Relaxed point defects in SnS (Pnma)

Each is one defect in a periodic cell, named by the atoms that it adds and removes. Nearby atoms may have rearranged, and its site needn't be the most stable one. Unless it was free, the lattice is the bulk crystal's, which may come from another functional.

One interstitial Sn atom (S24Sn25, charge +4), loosely relaxed in HSE06:
49
Lattice="0 -3.956 -8.8889 0 -11.868 0 -11.1759 0 -4.4445" pbc="T T T"
Sn -9.844 -10.86 -12.719
Sn -9.94 -14.855 -12.551
Sn -9.856 -6.932 -12.629
S -9.634 -12.85 -10.897
S -9.618 -8.957 -10.901
S -9.623 -5.05 -10.755
Sn -7.011 -12.887 -10.546
Sn -7.036 -9.001 -10.434
Sn -7.024 -4.986 -10.436
Sn -1.363 -5.034 -9.425
S -4.04 -12.784 -9.112
S -4.015 -8.759 -9.137
S -4.005 -4.924 -8.903
S -7.211 -10.935 -8.694
S -7.221 -2.947 -8.681
S -7.247 -7.195 -8.465
Sn -9.82 -10.944 -8.302
Sn -9.958 -6.902 -8.254
Sn -9.895 -2.987 -8.324
Sn -3.916 -10.775 -7.764
Sn -4.178 -6.887 -7.125
Sn -4.201 -2.96 -7.146
S -1.587 -10.812 -6.943
S -1.612 -6.927 -6.778
S -1.601 -2.909 -6.843
S -9.669 -12.931 -6.499
S -9.645 -4.961 -6.531
S -9.721 -9.023 -6.414
Sn -7.319 -8.599 -6.339
Sn -7.184 -13.168 -6.232
Sn -6.996 -4.956 -6.12
Sn -5.468 -10.632 -5.442
Sn -1.351 -12.825 -5.093
Sn -1.276 -8.921 -5.084
Sn -1.429 -4.939 -5.019
S -4.066 -4.844 -4.653
S -4.007 -12.664 -4.47
S -3.94 -8.969 -4.351
S -7.21 -6.974 -4.411
S -7.244 -3.067 -4.339
S -7.215 -11.267 -3.81
Sn -4.33 -6.799 -2.799
Sn -4.319 -2.951 -2.825
S -1.68 -6.893 -2.486
S -1.682 -2.87 -2.472
Sn -4.036 -10.93 -2.371
S -1.522 -10.902 -2.267
Sn -1.254 -4.889 -0.823
Sn -1.326 -8.859 -0.64

One interstitial Sn atom (S24Sn25, charge +3, atomic moments summing to 0.7 μB), relaxed in HSE06:
49
Lattice="0 -3.956 -8.8889 0 -11.868 0 -11.1759 0 -4.4445" pbc="T T T"
Sn -9.849 -10.852 -12.689
Sn -9.896 -14.88 -12.552
Sn -9.86 -6.944 -12.627
S -9.635 -12.85 -10.885
S -9.593 -8.935 -10.891
S -9.656 -5.077 -10.741
Sn -7.006 -12.875 -10.562
Sn -7.04 -5.051 -10.499
Sn -7.012 -8.987 -10.41
S -3.967 -8.713 -9.209
S -3.992 -12.764 -9.14
S -4.005 -4.898 -8.923
S -7.223 -10.919 -8.662
S -7.234 -2.954 -8.668
S -7.259 -7.163 -8.453
Sn -9.823 -10.896 -8.292
Sn -9.929 -3.007 -8.322
Sn -9.954 -6.926 -8.234
Sn -3.889 -10.72 -7.737
Sn -4.198 -6.897 -7.182
Sn -4.172 -2.931 -7.171
S -1.519 -10.782 -6.914
S -1.594 -2.908 -6.851
S -1.633 -6.932 -6.771
S -9.68 -12.915 -6.515
S -9.638 -4.954 -6.526
Sn -7.206 -13.279 -6.414
S -9.719 -9.004 -6.385
Sn -7.266 -8.622 -6.31
Sn -6.984 -4.984 -6.089
Sn -5.613 -10.921 -5.486
Sn -1.308 -12.804 -5.117
Sn -1.372 -8.915 -5.025
Sn -1.446 -4.946 -5.028
S -4.072 -4.831 -4.652
S -3.936 -12.701 -4.447
S -4.021 -9.002 -4.436
S -7.212 -6.956 -4.353
S -7.245 -3.022 -4.363
S -7.252 -11.157 -3.557
Sn -4.311 -6.859 -2.836
Sn -4.312 -2.95 -2.809
S -1.653 -6.878 -2.48
S -1.663 -2.855 -2.467
Sn -4.051 -10.866 -2.41
S -1.521 -10.882 -2.28
Sn -1.246 -4.869 -0.816
Sn -1.309 -8.85 -0.637
Sn -1.369 -1.051 -0.544

One interstitial Sn atom (S24Sn25, charge +2), relaxed in HSE06:
49
Lattice="0 -3.956 -8.8889 0 -11.868 0 -11.1759 0 -4.4445" pbc="T T T"
Sn -9.86 -10.852 -12.672
Sn -9.865 -6.963 -12.616
Sn -9.887 -14.892 -12.549
S -9.633 -12.844 -10.883
S -9.59 -8.939 -10.872
S -9.679 -5.102 -10.749
Sn -7.007 -12.896 -10.571
Sn -7.031 -5.085 -10.52
Sn -7.005 -8.984 -10.405
S -3.941 -8.66 -9.288
S -3.971 -12.753 -9.154
S -3.991 -4.888 -8.938
S -7.253 -3.013 -8.728
S -7.214 -10.924 -8.644
S -7.278 -7.11 -8.482
Sn -9.812 -10.882 -8.269
Sn -9.941 -3.016 -8.331
Sn -9.953 -6.933 -8.234
Sn -3.902 -10.661 -7.716
Sn -4.211 -6.908 -7.231
Sn -4.166 -2.918 -7.187
S -1.488 -10.772 -6.891
S -1.593 -2.905 -6.852
S -1.651 -6.94 -6.769
Sn -7.209 -13.355 -6.456
S -9.695 -12.924 -6.516
S -9.641 -4.949 -6.533
S -9.703 -8.991 -6.376
Sn -7.215 -8.602 -6.319
Sn -6.986 -4.992 -6.053
Sn -5.686 -11.01 -5.476
Sn -1.294 -12.79 -5.115
Sn -1.387 -8.919 -5.011
Sn -1.456 -4.95 -5.039
S -4.075 -4.819 -4.646
S -3.891 -12.72 -4.445
S -4.025 -8.998 -4.444
S -7.22 -6.939 -4.312
S -7.26 -3.036 -4.321
S -7.291 -11.135 -3.473
Sn -4.302 -6.871 -2.835
Sn -4.313 -2.931 -2.795
S -1.645 -6.867 -2.474
S -1.641 -2.842 -2.476
Sn -4.064 -10.848 -2.418
S -1.525 -10.87 -2.277
Sn -1.241 -4.853 -0.817
Sn -1.312 -8.84 -0.627
Sn -1.343 -1.044 -0.562

One interstitial Sn atom (S24Sn25, charge +1, atomic moments summing to 0.6 μB), loosely relaxed in HSE06:
49
Lattice="0 -3.956 -8.8889 0 -11.868 0 -11.1759 0 -4.4445" pbc="T T T"
Sn -9.828 -14.849 -12.672
Sn -9.845 -6.971 -12.652
S -9.562 -12.863 -10.935
S -9.589 -9.02 -10.88
S -9.617 -5.036 -10.839
Sn -6.948 -12.947 -10.547
Sn -6.962 -8.961 -10.473
Sn -6.986 -5.014 -10.514
Sn -1.397 -12.873 -9.39
Sn -1.377 -8.842 -9.362
S -4.053 -4.85 -9.172
S -4.027 -12.824 -9.083
S -4.049 -8.812 -9.114
S -7.179 -3.04 -8.761
S -7.042 -11 -8.686
S -7.174 -7.012 -8.703
Sn -9.738 -6.927 -8.195
Sn -9.748 -2.998 -8.223
Sn -9.44 -10.959 -7.919
S -1.651 -10.791 -7.476
Sn -4.3 -6.845 -7.393
Sn -4.305 -2.945 -7.366
Sn -4.241 -10.842 -7.33
S -1.676 -6.769 -7.172
S -1.671 -3.013 -7.082
S -9.526 -4.974 -6.456
S -9.508 -12.967 -6.325
S -9.491 -8.967 -6.33
Sn -6.831 -8.955 -5.974
Sn -6.88 -4.98 -6.023
Sn -6.835 -12.964 -5.913
Sn -0.636 -10.711 -5.131
Sn -1.416 -4.909 -5.145
Sn -1.495 -13.495 -4.835
Sn -1.546 -7.988 -4.81
S -4 -12.833 -4.596
S -3.995 -8.757 -4.568
S -3.997 -4.902 -4.551
S -7.128 -6.982 -4.274
S -7.176 -10.968 -4.22
S -7.192 -3.093 -4.202
Sn -9.723 -6.946 -3.908
Sn -4.198 -10.832 -2.81
Sn -4.312 -2.958 -2.781
Sn -4.289 -6.843 -2.729
S -1.636 -10.839 -2.418
S -1.674 -2.892 -2.4
S -1.651 -6.882 -2.224
Sn -1.415 -0.951 -0.607

One interstitial Sn atom (S24Sn25), loosely relaxed in HSE06:
49
Lattice="0 -3.956 -8.8889 0 -11.868 0 -11.1759 0 -4.4445" pbc="T T T"
Sn -9.844 -14.825 -12.749
Sn -9.844 -6.934 -12.738
S -9.561 -12.868 -10.958
S -9.564 -8.949 -10.946
S -9.597 -4.992 -10.908
Sn -6.957 -12.914 -10.629
Sn -6.955 -8.902 -10.582
Sn -6.978 -4.976 -10.589
Sn -1.363 -4.938 -9.352
Sn -1.371 -12.828 -9.279
Sn -1.33 -8.886 -9.272
S -4.02 -12.82 -9.074
S -4.019 -8.858 -9.055
S -4.033 -4.876 -9.133
S -7.055 -10.948 -8.79
S -7.159 -6.967 -8.785
S -7.153 -3.008 -8.821
Sn -9.715 -6.89 -8.282
Sn -9.694 -2.954 -8.295
Sn -9.451 -10.889 -8.101
Sn -4.282 -6.869 -7.358
Sn -4.221 -10.866 -7.291
S -1.674 -10.837 -7.34
Sn -4.26 -2.952 -7.348
S -1.702 -6.786 -7.208
S -1.686 -3.027 -7.186
S -9.464 -12.877 -6.469
S -9.475 -8.943 -6.46
S -9.514 -4.941 -6.525
Sn -6.891 -4.962 -6.075
Sn -6.808 -12.917 -5.977
Sn -6.835 -8.918 -6.025
Sn -1.452 -4.953 -5.004
Sn -0.921 -10.894 -4.84
Sn -1.465 -8.021 -4.818
Sn -1.463 -1.875 -4.765
S -3.968 -12.896 -4.497
S -3.955 -8.781 -4.518
S -3.997 -4.91 -4.485
S -7.193 -10.93 -4.285
S -7.182 -6.959 -4.32
S -7.212 -3.046 -4.281
Sn -9.785 -6.906 -3.897
Sn -4.227 -10.868 -2.754
Sn -4.249 -6.883 -2.672
Sn -4.296 -2.973 -2.67
S -1.709 -10.847 -2.252
S -1.672 -6.89 -2.196
S -1.737 -2.933 -2.21

One Sn vacancy (S24Sn23), loosely relaxed in r2SCAN+rVV10:
47
Lattice="0 -3.956 -8.8889 0 -11.868 0 -11.1759 0 -4.4445" pbc="T T T"
Sn -9.98 -10.999 -12.64
Sn -9.812 -6.957 -12.493
S -9.965 -13.303 -11.224
S -9.607 -9.093 -10.788
S -9.528 -5.155 -10.7
Sn -7.002 -5.077 -10.529
Sn -6.985 -9.055 -10.414
Sn -6.628 -12.91 -10.245
S -4.095 -12.7 -9.198
S -3.976 -8.797 -9.084
S -3.961 -4.85 -9.13
S -7.152 -7.088 -8.655
S -7.101 -3.106 -8.655
S -7.202 -11.03 -8.553
Sn -9.766 -6.937 -8.346
Sn -9.884 -10.968 -8.076
Sn -9.882 -2.924 -8.063
Sn -4.652 -2.883 -7.554
Sn -4.276 -10.777 -7.32
Sn -4.257 -6.819 -7.33
S -0.624 -14.25 -7.163
S -1.637 -10.772 -6.856
S -1.579 -6.828 -6.839
S -9.577 -5.01 -6.484
S -9.646 -9.023 -6.387
S -9.571 -12.925 -6.249
Sn -6.95 -12.919 -5.859
Sn -7.027 -9.052 -5.935
Sn -7.006 -5.095 -5.921
Sn -1.291 -12.701 -5.097
Sn -1.378 -8.86 -5.081
Sn -1.307 -4.929 -5.073
S -3.955 -12.817 -4.712
S -4.024 -8.755 -4.707
S -3.965 -4.758 -4.715
S -7.083 -11.008 -4.179
S -7.313 -7.083 -4.199
S -7.158 -3.149 -4.133
Sn -4.467 -10.843 -3.093
Sn -4.236 -6.769 -2.968
Sn -4.219 -2.866 -2.888
S -1.604 -6.668 -2.68
S -1.598 -10.842 -2.508
S -1.543 -2.844 -2.385
Sn -1.198 -8.827 -0.947
Sn -1.332 -4.894 -0.703
Sn -1.284 -0.878 -0.629

One Sn vacancy (S24Sn23, charge -1, atomic moments summing to 0.7 μB), relaxed in HSE06:
47
Lattice="0 -3.956 -8.8889 0 -11.868 0 -11.1759 0 -4.4445" pbc="T T T"
Sn -9.817 -10.949 -12.596
Sn -9.813 -6.882 -12.586
S -9.555 -8.93 -10.868
S -9.619 -12.795 -10.823
S -9.594 -5.08 -10.819
Sn -7.099 -12.91 -10.584
Sn -7.074 -4.984 -10.568
Sn -6.938 -8.944 -10.462
S -3.969 -12.796 -9.061
S -3.966 -8.841 -9.048
S -3.965 -4.887 -9.042
S -7.192 -3.015 -8.789
S -7.147 -10.947 -8.719
S -7.167 -6.986 -8.713
Sn -9.769 -10.882 -8.292
Sn -9.787 -6.939 -8.297
Sn -9.787 -2.943 -8.33
Sn -4.222 -10.852 -7.305
Sn -4.234 -6.871 -7.294
Sn -4.213 -2.92 -7.287
S -1.605 -2.939 -6.89
S -1.589 -10.842 -6.823
S -1.598 -6.91 -6.845
S -9.575 -12.882 -6.54
S -9.529 -8.931 -6.505
S -9.584 -4.96 -6.545
Sn -6.982 -12.842 -6
Sn -6.973 -8.992 -6.022
Sn -6.984 -4.986 -6.043
Sn -1.315 -12.871 -5.109
Sn -1.339 -4.93 -5.122
Sn -1.351 -8.907 -5.042
S -3.932 -12.811 -4.621
S -3.96 -8.817 -4.613
S -3.982 -4.873 -4.604
S -7.105 -10.93 -4.273
S -7.188 -6.985 -4.272
S -7.187 -3.024 -4.273
Sn -4.35 -10.835 -2.923
Sn -4.21 -6.872 -2.831
Sn -4.219 -2.907 -2.838
S -1.615 -10.856 -2.416
S -1.592 -6.904 -2.423
S -1.606 -2.932 -2.395
Sn -1.325 -4.941 -0.668
Sn -1.339 -8.935 -0.645
Sn -1.333 -0.959 -0.634

One Sn vacancy (S24Sn23, charge -2), relaxed in HSE06:
47
Lattice="0 -3.956 -8.8889 0 -11.868 0 -11.1759 0 -4.4445" pbc="T T T"
Sn -9.812 -10.959 -12.62
Sn -9.803 -6.873 -12.615
S -9.618 -12.821 -10.867
S -9.55 -8.937 -10.888
S -9.588 -5.066 -10.852
Sn -7.103 -12.911 -10.603
Sn -7.086 -4.987 -10.589
Sn -6.954 -8.945 -10.48
S -3.963 -12.791 -9.044
S -3.962 -8.836 -9.029
S -3.957 -4.883 -9.03
S -7.208 -3.029 -8.805
S -7.162 -10.952 -8.738
S -7.19 -6.988 -8.739
Sn -9.781 -10.881 -8.283
Sn -9.812 -6.955 -8.287
Sn -9.793 -2.947 -8.324
Sn -4.228 -10.848 -7.29
Sn -4.248 -6.863 -7.283
Sn -4.214 -2.918 -7.273
S -1.605 -2.942 -6.877
S -1.602 -10.839 -6.819
S -1.615 -6.901 -6.83
S -9.551 -12.896 -6.529
S -9.5 -8.941 -6.502
S -9.572 -4.962 -6.548
Sn -6.989 -4.984 -6.067
Sn -6.95 -12.843 -6.03
Sn -6.946 -8.985 -6.049
Sn -1.301 -12.869 -5.097
Sn -1.325 -4.932 -5.108
Sn -1.351 -8.909 -5.028
S -3.934 -12.816 -4.613
S -3.964 -8.806 -4.602
S -3.972 -4.872 -4.587
S -7.069 -10.929 -4.311
S -7.193 -6.98 -4.295
S -7.188 -3.034 -4.292
Sn -4.398 -10.838 -2.93
Sn -4.231 -6.869 -2.819
Sn -4.232 -2.906 -2.828
S -1.641 -10.841 -2.403
S -1.612 -6.895 -2.398
S -1.619 -2.928 -2.385
Sn -1.336 -8.93 -0.637
Sn -1.322 -4.936 -0.644
Sn -1.327 -0.951 -0.633

One Sn vacancy (S24Sn23), relaxed in HSE06:
47
Lattice="0 -3.956 -8.8889 0 -11.868 0 -11.1759 0 -4.4445" pbc="T T T"
Sn -9.947 -10.919 -12.669
Sn -9.815 -6.935 -12.468
S -9.942 -13.163 -11.219
S -9.606 -9.07 -10.786
S -9.511 -5.153 -10.662
Sn -7 -5.082 -10.528
Sn -6.99 -9.042 -10.41
Sn -6.523 -12.859 -10.223
S -4.06 -12.744 -9.121
S -3.983 -8.801 -9.104
S -3.944 -4.89 -9.092
S -7.105 -3.086 -8.701
S -7.193 -11.003 -8.552
S -7.14 -7.086 -8.646
Sn -9.75 -6.925 -8.365
Sn -9.891 -2.922 -8.125
Sn -9.902 -10.946 -8.05
Sn -4.714 -2.954 -7.523
S -0.519 -14.143 -7.294
Sn -4.275 -10.777 -7.312
Sn -4.252 -6.846 -7.325
S -1.638 -10.753 -6.881
S -1.583 -6.878 -6.77
S -9.596 -4.99 -6.512
S -9.629 -9.004 -6.367
S -9.583 -12.944 -6.284
Sn -6.973 -12.912 -5.871
Sn -7.009 -9.043 -5.931
Sn -7.03 -5.067 -5.933
Sn -1.29 -12.72 -5.183
Sn -1.38 -8.896 -5.065
Sn -1.449 -5 -4.944
S -3.966 -12.831 -4.734
S -4.025 -8.79 -4.684
S -4.061 -4.795 -4.681
S -7.07 -11.006 -4.174
S -7.294 -7.048 -4.216
S -7.182 -3.13 -4.14
Sn -4.494 -10.883 -3.111
Sn -4.274 -6.805 -2.957
Sn -4.22 -2.848 -2.86
S -1.633 -6.625 -2.765
S -1.555 -10.909 -2.446
S -1.548 -2.856 -2.415
Sn -1.142 -8.877 -0.934
Sn -1.354 -4.898 -0.739
Sn -1.256 -0.938 -0.623

One interstitial S atom (S25Sn24), loosely relaxed in r2SCAN+rVV10:
49
Lattice="0 -3.956 -8.8889 0 -11.868 0 -11.1759 0 -4.4445" pbc="T T T"
Sn -9.88 -14.818 -12.804
Sn -9.773 -10.849 -12.757
S -9.554 -4.955 -11.055
S -9.557 -12.901 -10.986
S -9.499 -8.891 -11.01
Sn -6.95 -12.897 -10.563
Sn -6.865 -8.895 -10.621
Sn -6.945 -4.989 -10.565
Sn -1.426 -5.011 -9.294
Sn -1.394 -12.728 -9.226
S -3.954 -8.853 -9.06
S -4.075 -4.927 -9.003
S -3.976 -12.765 -8.808
S -6.942 -10.9 -8.807
S -7.19 -6.974 -8.845
S -7.198 -3.032 -8.818
Sn -9.494 -10.873 -8.403
Sn -9.817 -6.924 -8.31
Sn -9.801 -2.969 -8.312
Sn -4.32 -6.9 -7.31
Sn -4.182 -10.782 -7.172
Sn -4.245 -2.984 -7.181
S -1.704 -6.806 -7.066
S -1.658 -3.117 -6.983
S -1.546 -10.838 -6.887
S -9.428 -12.863 -6.593
S -9.469 -8.936 -6.607
S -9.534 -4.975 -6.531
Sn -6.861 -12.929 -6.196
Sn -6.885 -8.881 -6.18
Sn -6.914 -5.008 -6.104
Sn -1.363 -5.01 -5.183
Sn -1.285 -12.921 -5.066
Sn -1.3 -8.871 -5.095
S -3.878 -12.777 -4.565
S -3.899 -8.852 -4.566
S -7.254 -10.913 -4.49
S -3.951 -4.943 -4.546
S -7.137 -3.02 -4.374
S -7.175 -7.003 -4.333
Sn -9.744 -2.94 -3.952
S -0.945 -10.907 -3.252
Sn -4.769 -10.832 -3.066
Sn -4.163 -6.916 -2.77
Sn -4.151 -2.948 -2.795
S -1.578 -2.93 -2.383
S -1.58 -6.968 -2.284
S -2.401 -10.738 -1.822
Sn -1.334 -4.918 -0.589

One interstitial S atom (S25Sn24, charge +2), loosely relaxed in r2SCAN+rVV10:
49
Lattice="0 -3.956 -8.8889 0 -11.868 0 -11.1759 0 -4.4445" pbc="T T T"
Sn -9.787 -6.984 -12.715
Sn -10.261 -10.92 -12.493
S -9.555 -4.984 -11.01
S -9.586 -12.952 -10.937
S -9.522 -9.019 -10.899
Sn -6.893 -8.946 -10.499
Sn -6.933 -5.047 -10.531
Sn -7.184 -13.006 -10.16
S -3.973 -12.764 -9.14
S -3.956 -8.908 -9.083
S -3.975 -4.883 -9.085
S -7.179 -6.941 -8.715
S -7.202 -10.975 -8.618
S -7.205 -3.218 -8.62
Sn -9.792 -6.936 -8.307
Sn -9.9 -10.958 -8.234
Sn -9.988 -3.039 -8.098
Sn -4.189 -2.91 -7.352
Sn -4.24 -10.866 -7.326
Sn -4.198 -6.893 -7.304
S -1.555 -6.925 -6.931
S -1.595 -2.927 -6.914
S -1.631 -10.912 -6.773
S -9.575 -8.99 -6.6
S -9.492 -5.024 -6.47
S -9.565 -12.936 -6.407
Sn -6.958 -9.065 -6.323
Sn -6.873 -4.791 -6.194
Sn -6.906 -12.901 -6.029
Sn -1.303 -4.957 -5.21
Sn -1.262 -8.907 -5.07
Sn -1.397 -12.926 -5.024
S -7.719 -6.977 -4.76
S -3.999 -12.823 -4.58
S -3.813 -8.836 -4.622
S -3.964 -4.964 -4.597
S -7.148 -10.887 -4.356
S -7.134 -3.075 -4.269
Sn -9.757 -10.937 -3.91
S -6.457 -7.462 -3.234
Sn -4.22 -10.825 -2.852
Sn -3.826 -6.91 -2.856
Sn -4.241 -2.963 -2.838
S -1.572 -10.887 -2.434
S -1.318 -6.899 -2.411
S -1.578 -3.005 -2.35
Sn -1.325 -8.978 -0.656
Sn -1.335 -4.946 -0.582
Sn -1.347 -1.017 -0.619

One interstitial S atom (S25Sn24, charge +4), loosely relaxed in r2SCAN+rVV10:
49
Lattice="0 -3.956 -8.8889 0 -11.868 0 -11.1759 0 -4.4445" pbc="T T T"
Sn -9.785 -14.776 -12.648
Sn -9.807 -6.951 -12.644
Sn -10.272 -10.903 -12.326
S -9.584 -4.951 -10.972
S -9.644 -12.858 -10.675
S -9.516 -8.927 -10.749
Sn -6.916 -5.025 -10.495
Sn -6.961 -13.059 -10.386
Sn -7.055 -9.138 -9.982
S -4.377 -9.037 -9.534
S -4.08 -12.786 -9.246
S -4.016 -4.909 -9.122
S -7.236 -7.026 -8.722
S -7.222 -3.225 -8.598
S -7.242 -11.105 -8.499
Sn -9.896 -6.881 -8.324
Sn -9.855 -3.023 -8.25
Sn -9.89 -11.103 -8.183
Sn -4.23 -10.902 -7.511
Sn -4.195 -6.877 -7.432
Sn -4.293 -2.905 -7.41
S -1.614 -6.943 -7
S -1.639 -2.873 -7.02
S -1.7 -10.813 -6.936
S -9.61 -8.728 -6.456
S -9.714 -5.016 -6.505
S -9.594 -12.997 -6.409
Sn -6.916 -13.086 -5.958
Sn -6.357 -9.311 -5.95
Sn -6.902 -5.177 -5.656
Sn -1.28 -4.917 -5.331
Sn -1.43 -8.869 -5.152
Sn -1.454 -12.892 -5.139
S -8.307 -7.835 -5.101
S -4.059 -12.733 -4.702
S -3.977 -4.846 -4.747
S -4.116 -8.713 -4.449
S -7.151 -11.096 -4.24
S -7.21 -3.082 -4.157
S -6.572 -6.551 -3.144
Sn -4.038 -6.621 -2.95
Sn -4.267 -2.844 -2.914
Sn -4.261 -10.895 -2.784
S -1.569 -6.906 -2.62
S -1.637 -2.867 -2.579
S -1.617 -10.828 -2.422
Sn -1.023 -4.882 -0.971
Sn -1.396 -8.898 -0.681
Sn -1.333 -1.006 -0.717

One interstitial S atom (S25Sn24, charge +1, atomic moments summing to 0.7 μB), loosely relaxed in r2SCAN+rVV10:
49
Lattice="0 -3.956 -8.8889 0 -11.868 0 -11.1759 0 -4.4445" pbc="T T T"
Sn -9.771 -10.869 -12.758
Sn -9.879 -14.82 -12.732
S -9.485 -8.911 -11.012
S -9.54 -4.966 -11.012
S -9.573 -12.886 -10.922
Sn -6.846 -8.894 -10.632
Sn -6.951 -12.916 -10.545
Sn -6.933 -4.972 -10.538
Sn -1.38 -5.116 -9.305
Sn -1.439 -12.807 -9.249
S -3.947 -8.849 -9.063
S -4.021 -4.916 -8.994
S -4.009 -12.787 -8.868
S -7.185 -6.965 -8.85
S -6.944 -10.912 -8.82
S -7.193 -3.036 -8.778
Sn -9.492 -10.841 -8.387
Sn -9.822 -6.945 -8.301
Sn -9.808 -2.966 -8.308
Sn -4.346 -6.898 -7.322
Sn -4.214 -10.798 -7.225
Sn -4.241 -2.972 -7.188
S -1.695 -6.766 -7.007
S -1.553 -10.871 -6.921
S -1.637 -3.067 -6.929
S -9.47 -12.828 -6.603
S -9.436 -8.926 -6.581
S -9.556 -4.999 -6.53
Sn -6.885 -12.919 -6.177
Sn -6.876 -8.87 -6.166
Sn -6.933 -5.009 -6.098
Sn -1.315 -8.839 -5.25
Sn -1.294 -12.889 -5.067
Sn -1.377 -4.963 -5.111
S -3.919 -12.77 -4.6
S -3.854 -8.852 -4.585
S -7.233 -10.906 -4.461
S -3.962 -4.921 -4.537
S -7.144 -3.007 -4.366
S -7.165 -7.012 -4.317
Sn -9.732 -2.956 -3.914
S -0.954 -10.704 -3.313
Sn -4.769 -10.817 -3.113
Sn -4.164 -6.912 -2.778
Sn -4.164 -2.917 -2.794
S -1.57 -2.933 -2.383
S -1.579 -6.996 -2.3
S -2.369 -10.918 -1.857
Sn -1.318 -4.97 -0.617

One interstitial S atom (S25Sn24, charge +3, atomic moments summing to 0.7 μB), loosely relaxed in r2SCAN+rVV10:
49
Lattice="0 -3.956 -8.8889 0 -11.868 0 -11.1759 0 -4.4445" pbc="T T T"
Sn -9.768 -14.78 -12.651
Sn -9.832 -6.91 -12.627
Sn -10.2 -10.883 -12.33
S -9.572 -4.921 -10.958
S -9.613 -12.874 -10.696
S -9.585 -8.869 -10.695
Sn -6.9 -4.998 -10.509
Sn -6.945 -13.034 -10.405
Sn -7.09 -9.086 -10.058
S -4.321 -8.942 -9.412
S -4.051 -12.824 -9.202
S -4.011 -4.903 -9.111
S -7.23 -7.003 -8.746
S -7.238 -11.066 -8.565
S -7.198 -3.178 -8.631
Sn -9.927 -6.812 -8.298
Sn -9.872 -11.103 -8.213
Sn -9.831 -3.035 -8.214
Sn -4.192 -10.911 -7.51
Sn -4.289 -6.926 -7.465
Sn -4.255 -2.942 -7.353
S -1.644 -10.82 -6.956
S -1.649 -6.935 -6.988
S -1.6 -2.896 -6.984
S -9.633 -8.784 -6.532
S -9.576 -12.971 -6.414
S -9.7 -5 -6.418
Sn -6.894 -13.082 -5.978
Sn -6.321 -9.349 -6.009
Sn -6.94 -5.151 -5.648
Sn -1.353 -4.944 -5.27
Sn -1.438 -8.859 -5.173
S -8.32 -7.905 -5.191
Sn -1.428 -12.9 -5.127
S -4.032 -12.752 -4.699
S -3.991 -4.865 -4.718
S -4.113 -8.783 -4.516
S -7.135 -11.1 -4.272
S -7.213 -3.043 -4.144
S -6.736 -6.486 -3.238
Sn -4.078 -6.727 -2.884
Sn -4.255 -2.896 -2.917
Sn -4.256 -10.909 -2.807
S -1.486 -6.917 -2.578
S -1.62 -2.88 -2.557
S -1.613 -10.828 -2.421
Sn -1.166 -4.912 -0.922
Sn -1.354 -8.889 -0.689
Sn -1.354 -1.006 -0.7

One interstitial S atom (S25Sn24, charge +2), relaxed in HSE06:
49
Lattice="0 -3.956 -8.8889 0 -11.868 0 -11.1759 0 -4.4445" pbc="T T T"
Sn -9.782 -6.98 -12.707
Sn -10.262 -10.914 -12.466
S -9.546 -4.985 -10.994
S -9.616 -12.967 -10.931
S -9.527 -9.003 -10.884
Sn -6.888 -8.937 -10.477
Sn -6.933 -5.049 -10.537
Sn -7.221 -12.991 -10.165
S -3.979 -12.779 -9.142
S -3.952 -8.896 -9.078
S -3.966 -4.887 -9.087
S -7.168 -6.95 -8.707
S -7.187 -10.986 -8.62
S -7.185 -3.182 -8.639
Sn -9.785 -6.935 -8.311
Sn -9.901 -10.964 -8.235
Sn -9.977 -3.035 -8.11
Sn -4.227 -10.872 -7.329
Sn -4.185 -6.891 -7.303
Sn -4.169 -2.917 -7.346
S -1.552 -6.925 -6.919
S -1.583 -2.929 -6.913
S -1.621 -10.911 -6.776
S -9.571 -8.993 -6.598
S -9.493 -5.017 -6.473
S -9.557 -12.947 -6.404
Sn -6.976 -9.087 -6.331
Sn -6.902 -4.769 -6.22
Sn -6.907 -12.901 -6.019
Sn -1.324 -4.958 -5.203
Sn -1.288 -8.9 -5.064
Sn -1.416 -12.931 -5.023
S -7.692 -6.995 -4.748
S -3.997 -12.825 -4.592
S -3.829 -8.827 -4.623
S -3.968 -4.957 -4.628
S -7.15 -10.898 -4.352
S -7.133 -3.079 -4.275
Sn -9.755 -10.949 -3.906
S -6.469 -7.464 -3.2
Sn -4.204 -10.822 -2.858
Sn -3.824 -6.889 -2.856
Sn -4.228 -2.973 -2.851
S -1.564 -10.891 -2.432
S -1.321 -6.905 -2.414
S -1.576 -2.997 -2.37
Sn -1.333 -8.982 -0.659
Sn -1.342 -4.942 -0.603
Sn -1.349 -1.017 -0.619

One interstitial S atom (S25Sn24, charge +1, atomic moments summing to 0.7 μB), relaxed in HSE06:
49
Lattice="0 -3.956 -8.8889 0 -11.868 0 -11.1759 0 -4.4445" pbc="T T T"
Sn -9.757 -10.874 -12.751
Sn -9.868 -14.822 -12.722
S -9.492 -8.91 -11.004
S -9.544 -4.966 -11.003
S -9.589 -12.891 -10.913
Sn -6.855 -8.896 -10.629
Sn -6.973 -12.906 -10.534
Sn -6.946 -4.981 -10.517
Sn -1.445 -12.794 -9.257
Sn -1.387 -5.131 -9.29
S -3.944 -8.838 -9.069
S -4.012 -4.918 -9.006
S -4.001 -12.786 -8.871
S -6.934 -10.907 -8.808
S -7.182 -6.977 -8.827
S -7.185 -3.033 -8.766
Sn -9.469 -10.85 -8.375
Sn -9.815 -6.94 -8.296
Sn -9.797 -2.967 -8.3
Sn -4.336 -6.886 -7.331
Sn -4.213 -10.789 -7.224
Sn -4.235 -2.985 -7.196
S -1.688 -6.791 -7.012
S -1.548 -10.869 -6.943
S -1.634 -3.049 -6.942
S -9.472 -12.833 -6.584
S -9.438 -8.924 -6.573
S -9.541 -5.001 -6.514
Sn -6.895 -12.925 -6.175
Sn -6.893 -8.869 -6.152
Sn -6.93 -5.002 -6.087
Sn -1.337 -8.856 -5.258
Sn -1.304 -12.881 -5.086
Sn -1.388 -4.959 -5.127
S -3.928 -12.791 -4.615
S -3.88 -8.821 -4.599
S -3.963 -4.918 -4.552
S -7.228 -10.917 -4.453
S -7.136 -3.004 -4.357
S -7.159 -7.008 -4.313
Sn -9.716 -2.956 -3.901
S -0.968 -10.703 -3.327
Sn -4.753 -10.819 -3.147
Sn -4.16 -6.898 -2.778
Sn -4.168 -2.923 -2.8
S -1.58 -2.929 -2.388
S -1.577 -6.992 -2.316
S -2.353 -10.917 -1.862
Sn -1.325 -4.975 -0.638
